Relaxed surfaces of InZnGaO4 (P2/m)

Miller indices refer to the conventional cell with roughly a = 5.7 Å, b = 3.3 Å, c = 8.8 Å, beta = 102.5°. A slab's termination, or an adsorbate's site, needn't be the most stable one. Unless it was free, the lattice is the bulk crystal's, which may come from another functional.

A (001) slab (2 Ga, 2 In, 8 O and 2 Zn atoms), relaxed in r2SCAN:
14
Lattice="3.2959 0 0 0 5.7579 0 0 0 21.0904" pbc="T T F"
O 1.648 2.975 7.14
O 0 5.673 7.176
Zn 0 1.952 7.497
Ga 1.648 4.775 7.537
O 1.648 4.818 9.438
O 0 1.896 9.519
In 0 0 10.545
In 1.648 2.879 10.545
O 0 3.862 11.571
O 1.648 0.94 11.652
Ga 1.648 0.983 13.554
Zn 0 3.806 13.593
O 0 0.085 13.914
O 1.648 2.783 13.95

A (001) slab with CO added as an adsorbate (1 C, 4 Ga, 4 In, 17 O and 4 Zn atoms), relaxed in r2SCAN with the first 16 atoms held:
30
Lattice="-6.5919 0 0 -3.2959 -5.7579 0 0 0 21.0904" pbc="T T F"
O -4.944 -2.783 5.89
O -1.648 -2.783 5.89
O -6.592 -0.085 5.926
O -3.296 -0.085 5.926
Zn -6.592 -3.806 6.247
Zn -3.296 -3.806 6.247
Ga -4.944 -0.983 6.287
Ga -1.648 -0.983 6.287
O -4.944 -0.94 8.188
O -1.648 -0.94 8.188
O -6.592 -3.862 8.269
O -3.296 -3.862 8.269
In -4.944 -2.879 9.295
In -1.648 -2.879 9.295
In -3.296 0 9.295
In 0 0 9.295
O -6.591 -1.897 10.321
O -3.297 -1.897 10.319
O -8.24 -4.819 10.416
O -4.944 -4.816 10.396
Ga -8.237 -4.781 12.332
Ga -4.946 -4.777 12.292
Zn -6.591 -1.952 12.334
Zn -3.299 -1.949 12.333
O -6.582 -5.68 12.653
O -3.306 -5.678 12.659
O -8.242 -2.968 12.698
O -4.944 -2.978 12.705
C -8.476 -4.523 15.142
O -2.317 -3.951 16.01
